Relaxed point defects in Cs2Zn3S4 (Ibam)

Each is one defect in a periodic cell, named by the atoms that it adds and removes. Nearby atoms may have rearranged, and its site needn't be the most stable one. Unless it was free, the lattice is the bulk crystal's, which may come from another functional.

Li in place of one Zn atom (Cs12LiS24Zn17, charge +1), relaxed in r2SCAN:
54
Lattice="0 11.3412 0 8.7486 5.6706 -7.0054 -8.7486 5.6706 -7.0054" pbc="T T T"
S -1.391 9.704 -11.941
S -1.557 15.477 -11.778
S 1.654 18.554 -11.825
S 1.666 12.088 -11.25
Zn -0.19 19.415 -10.859
Zn 2.96 8.848 -10.661
Zn -2.976 8.753 -10.554
Li -0.559 11.343 -10.511
Zn -2.975 13.934 -10.469
Zn -2.917 17.013 -10.509
Zn 2.909 17.012 -10.513
Zn 2.959 13.833 -10.359
Zn -0.192 14.622 -10.154
S 1.662 10.587 -9.766
S -4.54 9.825 -9.212
S 1.658 15.472 -9.195
S -4.251 15.557 -9.229
S -1.564 18.557 -9.241
S 4.1 18.609 -9.246
S 4.644 12.85 -9.125
S -1.392 12.985 -9.083
Cs 7.395 12.662 -7.12
Cs -7.24 15.617 -7.082
Cs -4.438 7.008 -7.027
Cs 1.382 7.016 -6.966
Cs 7.128 7.019 -7.048
Cs -7.374 9.992 -7.044
Cs -1.619 9.991 -6.965
Cs 4.306 10.002 -6.984
Cs -4.294 12.745 -7.036
Cs 4.445 15.604 -6.979
Cs 1.508 12.741 -6.941
Cs -1.362 15.7 -6.896
S -4.099 4.16 -4.884
S 1.634 4.146 -4.766
S -1.641 7.204 -4.805
S 4.209 7.191 -4.802
S -4.646 9.742 -4.772
S 1.274 9.841 -4.847
S -1.296 12.842 -4.777
S 4.495 12.796 -4.778
Zn -0.004 3.093 -3.482
Zn -2.902 5.672 -3.502
Zn 2.93 5.673 -3.503
Zn -0.005 8.252 -3.53
Zn -2.926 8.778 -3.493
Zn 2.903 8.807 -3.54
Zn 0.002 11.341 -3.508
Zn -2.924 13.906 -3.512
Zn 2.902 13.877 -3.463
S -1.639 4.14 -2.204
S 1.627 7.196 -2.241
S -1.298 9.844 -2.232
S 1.266 12.843 -2.164

Li in place of one Zn atom (Cs32LiS64Zn47, charge -1), relaxed in r2SCAN:
144
Lattice="-11.6648 11.3412 0 11.6648 11.3412 0 0 11.3412 -14.0108" pbc="T T T"
Cs -1.371 18.374 -13.994
Cs 4.461 18.383 -13.994
Cs -10.117 21.316 -14.005
Cs 1.545 21.309 -14.002
Cs 7.389 21.321 -14.008
Cs -7.392 24.059 -13.983
Cs -1.549 24.057 -14.009
Cs 10.135 24.066 -13.971
Cs -4.467 26.988 -14.006
Cs 1.37 26.986 -14.008
Cs 1.35 15.625 -13.933
S -1.708 15.512 -11.868
S 1.354 12.774 -11.846
S 4.213 15.521 -11.811
S 1.644 18.529 -11.78
S 7.464 18.529 -11.806
S -4.223 18.553 -11.819
S -7.124 21.174 -11.803
S -1.288 21.18 -11.807
S 4.549 21.184 -11.804
S 10.387 21.173 -11.806
S -4.54 24.197 -11.81
S 1.285 24.201 -11.804
S 7.123 24.211 -11.791
S -1.627 26.844 -11.807
S 4.198 26.84 -11.797
S 1.629 29.867 -11.804
Zn -2.923 16.991 -10.567
Zn -0.001 11.424 -10.508
Zn -2.829 13.923 -10.52
Zn 2.83 13.922 -10.498
Li 0.001 14.42 -10.506
Zn -5.809 14.461 -10.502
Zn 5.81 14.459 -10.513
Zn -8.748 17.022 -10.51
Zn 8.75 17.021 -10.507
Zn -5.842 19.585 -10.513
Zn -0.001 19.569 -10.508
Zn 5.842 19.587 -10.502
Zn -8.759 20.142 -10.501
Zn -2.926 20.122 -10.515
Zn 2.926 20.123 -10.503
Zn 8.759 20.14 -10.515
Zn -5.847 22.698 -10.504
Zn 0 22.682 -10.508
Zn 5.848 22.7 -10.512
Zn -2.92 25.244 -10.511
Zn 2.921 25.244 -10.506
Zn 0 25.799 -10.508
Zn 0.001 30.939 -10.508
Zn 2.923 16.991 -10.448
S 1.278 9.833 -9.21
S -1.354 12.774 -9.17
S 4.542 12.868 -9.225
S -4.212 15.522 -9.205
S 7.468 15.499 -9.22
S -7.465 18.53 -9.21
S -1.645 18.53 -9.235
S 10.037 18.525 -9.212
S 4.223 18.553 -9.197
S -4.548 21.182 -9.212
S 1.288 21.18 -9.21
S 7.125 21.175 -9.213
S -1.285 24.201 -9.212
S 4.541 24.198 -9.205
S 1.627 26.844 -9.211
S 1.708 15.511 -9.148
Cs -1.349 15.624 -7.081
Cs 1.365 7.041 -7.007
Cs -1.549 9.975 -7.011
Cs 4.276 9.98 -7.008
Cs -4.273 12.719 -7.033
Cs 1.529 12.726 -7.046
Cs -7.197 15.646 -7.01
Cs 4.49 15.643 -7.003
Cs -4.461 18.383 -7.021
Cs 1.372 18.375 -7.023
Cs 7.203 18.38 -7.002
Cs -1.545 21.31 -7.014
Cs 4.284 21.326 -6.998
Cs -4.284 24.057 -7.008
Cs 1.549 24.057 -7.009
Cs -1.369 26.986 -7.008
S -1.629 7.186 -4.794
S -4.545 9.837 -4.794
S 1.286 9.831 -4.785
S -7.116 12.863 -4.799
S -1.285 12.859 -4.785
S 4.543 12.85 -4.79
S -10.035 15.503 -4.805
S -4.199 15.502 -4.798
S 1.629 15.499 -4.788
S 7.461 15.501 -4.796
S -7.466 18.524 -4.793
S -1.627 18.521 -4.802
S 4.202 18.528 -4.793
S -4.55 21.166 -4.801
S 1.287 21.172 -4.801
S -1.288 24.197 -4.808
Zn 0.003 3.117 -3.506
Zn -2.915 5.672 -3.503
Zn 2.91 5.669 -3.498
Zn 0 8.23 -3.496
Zn -2.916 8.787 -3.503
Zn 2.915 8.78 -3.496
Zn 0.001 11.347 -3.495
Zn 5.832 11.336 -3.503
Zn -5.832 11.353 -3.503
Zn -8.748 13.903 -3.504
Zn -2.918 13.904 -3.502
Zn 2.912 13.9 -3.501
Zn 8.751 13.9 -3.505
Zn -5.832 14.463 -3.503
Zn -0.002 14.459 -3.5
Zn 5.833 14.45 -3.503
Zn -2.911 17.011 -3.508
Zn 2.914 17.013 -3.503
Zn -5.832 19.566 -3.503
Zn 0.001 19.572 -3.51
Zn 5.833 19.578 -3.503
Zn -2.916 20.122 -3.51
Zn 2.915 20.128 -3.504
Zn 0 22.689 -3.51
S -1.63 4.158 -2.219
S -4.202 7.187 -2.213
S 1.628 7.18 -2.204
S -7.12 9.837 -2.213
S -1.287 9.831 -2.205
S 4.549 9.824 -2.206
S 7.122 12.85 -2.215
S -10.381 12.859 -2.22
S -4.549 12.863 -2.207
S 1.287 12.856 -2.197
S -7.466 15.501 -2.209
S -1.63 15.504 -2.201
S 4.204 15.501 -2.211
S -4.199 18.524 -2.212
S 1.629 18.527 -2.212
S -1.287 21.173 -2.222
Cs -7.203 7.038 -0.005
Cs -4.284 9.985 -0.007
Cs 4.284 12.716 0.001
Cs 7.175 15.643 -0.003
Cs -1.365 18.383 0.001
